Relaxed crystal structures

BaMg2F6 (P63/mcm), relaxed in r2SCAN:
{"group": "P6_3/mcm", "cell": {"a": 5.281, "c": 11.098}, "sites": [["Ba", "2a", 0, 0, 0.25], ["Mg", "4d", "1/3", "2/3", 0], ["F", "12k", 0.3805, 0, 0.0995]]}

Li3BaF5 (R3m), relaxed in r2SCAN:
{"group": "R3m", "cell": {"a": 5.766, "c": 21.48}, "sites": [["Ba", "3a", 0, 0, 0.3428], ["Ba", "3a", 0, 0, 0.9019], ["Li", "3a", 0, 0, 0.1964], ["Li", "3a", 0, 0, 0.5013], ["Li", "3a", 0, 0, 0.6242], ["Li", "9b", 0.8325, 0.1675, 0.087], ["F", "3a", 0, 0, 0.1148], ["F", "9b", 0.8329, 0.1671, 0.0027], ["F", "9b", 0.4964, 0.5036, 0.1177], ["F", "9b", 0.1662, 0.8338, 0.2328]]}

BaMg2F6 (P4/mmm), relaxed in r2SCAN:
{"group": "P4/mmm", "cell": {"a": 5.624, "c": 4.052}, "sites": [["Ba", "1a", 0, 0, 0], ["Mg", "2e", 0, 0.5, 0.5], ["F", "2f", 0, 0.5, 0], ["F", "4k", 0.2341, 0.2341, 0.5]]}

BaAlF5 (C2/c), relaxed in r2SCAN:
{"group": "C2/c", "cell": {"a": 7.358, "b": 7.277, "c": 7.328, "beta": 92.48}, "sites": [["Ba", "4e", 0, 0.546, 0.25], ["Al", "4a", 0, 0, 0], ["F", "4e", 0, 0.9377, 0.25], ["F", "8f", -0.0478, 0.7651, 0.9474], ["F", "8f", 0.7619, 1.0457, 1.0003]]}

CaAlF5 (C2/c), relaxed in r2SCAN:
{"group": "C2/c", "cell": {"a": 6.624, "b": 6.966, "c": 6.941, "beta": 94.02}, "sites": [["Ca", "4e", 0, 0.5006, 0.25], ["Al", "4a", 0, 0, 0], ["F", "4e", 0, 0.8968, 0.25], ["F", "8f", -0.0761, 0.7735, 0.9117], ["F", "8f", 0.7342, 1.0572, 1.0121]]}
